Relaxed point defects in Zn5Cu2BeAl2Se4S6 (C222)

Each is one defect in a periodic cell, named by the atoms that it adds and removes. Nearby atoms may have rearranged, and its site needn't be the most stable one. Unless it was free, the lattice is the bulk crystal's, which may come from another functional.

As in place of one Se atom (Al8AsBe4Cu8S24Se15Zn20, charge +1), loosely relaxed in r2SCAN:
80
Lattice="0 0 10.8532 0 10.8305 5.4266 -13.414 2.7076 0" pbc="T T T"
As -11.449 3.594 1.115
S -4.183 1.335 1.349
Cu -5.432 2.74 2.697
Cu -7.972 5.432 2.712
Zn -2.832 5.434 2.701
Be -0.311 2.986 3.047
Zn -10.745 2.85 3.212
Se -1.366 1.401 4.014
Se -12.055 6.653 3.997
Se -1.352 6.835 3.994
S -6.678 1.371 4.111
S -4.16 4.101 4.076
S -6.704 6.788 4.103
S -9.274 9.461 4.066
S -9.158 4.088 4.198
Zn -10.692 10.826 5.32
Al -5.42 5.438 5.412
Al -7.993 8.145 5.392
Zn -2.848 8.126 5.431
Al -5.451 10.873 5.421
Zn -13.325 13.436 5.386
Al -7.919 2.704 5.487
Zn -2.873 2.712 5.464
Zn -10.563 5.423 5.51
Zn -0.001 5.428 5.456
S -9.745 12.699 6.489
S -6.614 4.057 6.749
S -6.749 9.523 6.712
S -4.161 1.312 6.806
S -4.185 6.76 6.777
S -9.245 6.864 6.76
Se -1.336 3.965 6.877
Se -12.099 4.149 6.867
Se -1.331 9.39 6.856
Se -12.065 9.578 6.878
Cu -7.857 5.533 7.995
Zn -10.598 2.712 8.114
Zn -2.83 5.414 8.124
Be -0.028 8.112 8.134
Cu -5.471 8.185 8.123
Zn -2.83 10.812 8.097
Cu -5.418 2.682 8.187
Be -0.004 2.694 8.166
Zn -10.621 8.114 8.16
Cu -7.669 10.475 8.506
S -9.137 4.128 9.259
Se -12.06 6.64 9.438
Se -1.347 6.831 9.404
Se -1.293 1.413 9.467
S -4.154 4.088 9.528
S -6.68 6.793 9.54
S -4.164 9.516 9.507
Se -12.133 12.017 9.528
S -6.765 1.37 9.553
S -9.281 9.393 9.582
Al -8.025 2.852 10.73
Zn -2.844 2.672 10.847
Zn -10.425 5.379 10.753
Zn -13.406 8.098 10.818
Zn -2.856 8.098 10.828
Al -5.44 5.407 10.852
Al -7.947 8.107 10.895
Zn -10.566 10.8 10.93
Al -5.413 10.832 10.87
Zn -0.034 10.801 10.926
S -6.738 4.062 12.159
S -4.186 6.734 12.19
S -9.234 6.794 12.204
S -6.689 9.49 12.187
S -9.228 12.214 12.193
Se -1.335 3.956 12.287
Se -1.407 9.365 12.298
Se -12.103 9.499 12.275
Zn -10.605 8.114 13.537
Be -0.061 8.053 13.491
Cu -5.419 8.135 13.574
Cu -7.988 10.827 13.563
Zn -2.799 10.833 13.618
Se -12.13 12.026 14.665
S -4.186 9.526 14.963

As in place of one Se atom (Al18AsBe9Cu18S54Se35Zn45, charge -1), relaxed in r2SCAN:
180
Lattice="13.414 8.1229 0 13.414 -8.1229 0 0 0 -16.2797" pbc="T T T"
Al 18.866 -2.7 -16.277
Zn 16.259 -0.001 -16.274
Zn 10.564 5.411 -16.273
Zn 13.488 -8.061 -16.217
Zn 16.202 -5.478 -16.217
S 20.132 -1.344 -14.958
S 6.697 1.351 -14.959
S 20.133 4.052 -14.958
S 17.597 -4.006 -14.948
S 9.226 -1.383 -14.943
S 4.188 -1.329 -14.933
S 22.667 1.313 -14.942
S 17.591 1.396 -14.94
S 9.231 4.012 -14.938
Se 12.071 6.664 -14.854
As 14.736 -6.649 -14.813
Se 12.056 -4.139 -14.835
Se 14.752 -1.267 -14.846
Se 12.071 1.262 -14.846
Se 14.755 4.153 -14.846
Be 13.428 -5.425 -13.577
Cu 5.439 -2.715 -13.568
Zn 10.589 -2.702 -13.579
Zn 16.225 -2.725 -13.573
Cu 21.403 -2.708 -13.566
Cu 7.975 0.007 -13.566
Be 13.413 -0.004 -13.571
Cu 18.843 -0.002 -13.568
Zn 24.033 -0.011 -13.574
Zn 2.757 0.058 -13.633
Cu 5.409 2.708 -13.567
Zn 10.594 2.701 -13.571
Zn 16.228 2.716 -13.575
Cu 21.417 2.699 -13.568
Be 13.409 5.419 -13.564
Se 12.054 -6.673 -12.28
Se 14.749 -4.132 -12.272
Se 12.066 -1.261 -12.294
Se 14.758 1.266 -12.297
Se 12.066 4.142 -12.293
Se 14.766 6.659 -12.29
S 9.238 -4.018 -12.193
S 6.71 -1.356 -12.171
S 17.589 -1.394 -12.194
S 22.655 -1.316 -12.192
S 4.183 1.302 -12.183
S 9.234 1.393 -12.191
S 20.126 1.351 -12.178
S 17.594 4.016 -12.194
S 6.706 4.061 -12.176
Zn 10.564 -5.415 -10.85
Zn 16.262 -5.422 -10.873
Al 7.969 -2.708 -10.852
Al 18.861 -2.707 -10.854
Zn 10.565 -0.002 -10.857
Zn 16.262 0.001 -10.86
Al 21.385 -0.002 -10.853
Al 7.962 2.707 -10.851
Zn 13.415 2.707 -10.858
Al 18.866 2.706 -10.855
Zn 10.567 5.413 -10.855
Zn 16.262 5.412 -10.854
Zn 13.416 8.113 -10.88
Zn 13.416 -2.695 -10.848
Al 5.449 0.002 -10.847
S 6.707 -4.061 -9.528
S 17.59 -4.023 -9.515
S 9.242 -1.396 -9.511
S 20.124 -1.354 -9.529
S 4.177 -1.316 -9.507
S 6.716 1.35 -9.519
S 22.65 1.312 -9.505
S 17.591 1.394 -9.516
S 9.239 4.019 -9.513
Se 14.75 -6.684 -9.425
Se 12.074 -4.15 -9.414
Se 14.759 -1.255 -9.409
Se 12.073 1.261 -9.419
Se 14.756 4.145 -9.412
Se 12.076 6.674 -9.419
Zn 2.81 0.007 -8.151
Be 13.416 -5.42 -8.146
Cu 5.428 -2.708 -8.139
Zn 10.604 -2.713 -8.143
Zn 16.229 -2.713 -8.144
Cu 21.404 -2.709 -8.141
Cu 7.998 -0.004 -8.136
Be 13.414 0.002 -8.138
Cu 18.839 -0.004 -8.143
Zn 24.02 -0.008 -8.148
Cu 5.427 2.707 -8.142
Zn 10.603 2.706 -8.146
Zn 16.232 2.707 -8.14
Cu 21.398 2.707 -8.139
Be 13.415 5.413 -8.141
Se 12.074 -6.684 -6.868
Se 14.757 -4.155 -6.865
Se 12.072 -1.263 -6.866
Se 14.757 1.264 -6.864
Se 12.071 4.15 -6.864
Se 14.756 6.681 -6.868
S 9.238 -4.021 -6.77
S 6.709 -1.353 -6.751
S 17.588 -1.396 -6.767
S 22.654 -1.314 -6.77
S 4.174 1.313 -6.768
S 9.245 1.395 -6.767
S 20.119 1.35 -6.753
S 17.591 4.021 -6.764
S 6.708 4.061 -6.753
Zn 10.568 -5.418 -5.433
Zn 16.261 -5.417 -5.421
Al 7.967 -2.708 -5.427
Zn 13.416 -2.708 -5.428
Al 18.863 -2.709 -5.427
Zn 0.002 -0.002 -5.423
Al 5.444 -0.002 -5.427
Zn 10.567 -0.002 -5.425
Zn 16.263 0 -5.424
Al 21.382 0 -5.429
Al 7.968 2.706 -5.429
Zn 13.413 2.705 -5.426
Al 18.865 2.707 -5.425
Zn 10.566 5.416 -5.426
Zn 16.26 5.418 -5.426
S 6.707 -4.06 -4.101
S 17.592 -4.02 -4.088
S 9.239 -1.396 -4.087
S 20.124 -1.354 -4.105
S 4.171 -1.313 -4.088
S 6.713 1.349 -4.109
S 22.65 1.317 -4.093
S 17.59 1.396 -4.086
S 9.24 4.019 -4.088
Se 14.757 -6.682 -3.989
Se 12.069 -4.151 -3.998
Se 14.755 -1.26 -3.991
Se 12.068 1.264 -3.987
Se 14.758 4.144 -3.993
Se 12.069 6.677 -3.992
Be 13.412 -5.412 -2.711
Cu 5.421 -2.706 -2.711
Zn 10.606 -2.708 -2.711
Zn 16.226 -2.709 -2.708
Cu 21.409 -2.704 -2.713
Zn 2.807 -0.002 -2.689
Cu 7.987 -0.006 -2.712
Be 13.412 -0.001 -2.711
Cu 18.845 0.002 -2.713
Zn 24.018 0.013 -2.712
Cu 5.436 2.708 -2.715
Zn 10.595 2.707 -2.707
Zn 16.228 2.706 -2.704
Cu 21.409 2.713 -2.712
Be 13.416 5.412 -2.716
Se 12.077 -6.688 -1.452
Se 14.762 -4.148 -1.456
Se 12.074 -1.263 -1.436
S 4.184 1.319 -1.354
Se 14.752 1.263 -1.434
Se 12.068 4.148 -1.442
Se 14.738 6.67 -1.446
S 20.126 -4.055 -1.328
S 9.246 -4.018 -1.341
S 6.706 -1.357 -1.327
S 17.592 -1.386 -1.341
S 22.657 -1.312 -1.343
S 9.233 1.393 -1.34
S 20.126 1.355 -1.327
S 17.587 4.02 -1.337
Zn 10.593 -5.422 -0.01
Al 7.966 -2.707 -0.005
Zn 13.417 -2.73 -0.005
Al 5.43 -0.005 -0.004
Zn 10.565 0 -0.003
Al 21.392 0.006 -0.001
Al 7.954 2.704 0
Zn 13.412 2.715 0
Al 18.865 2.707 -0.002
Zn 16.257 5.438 -0.002
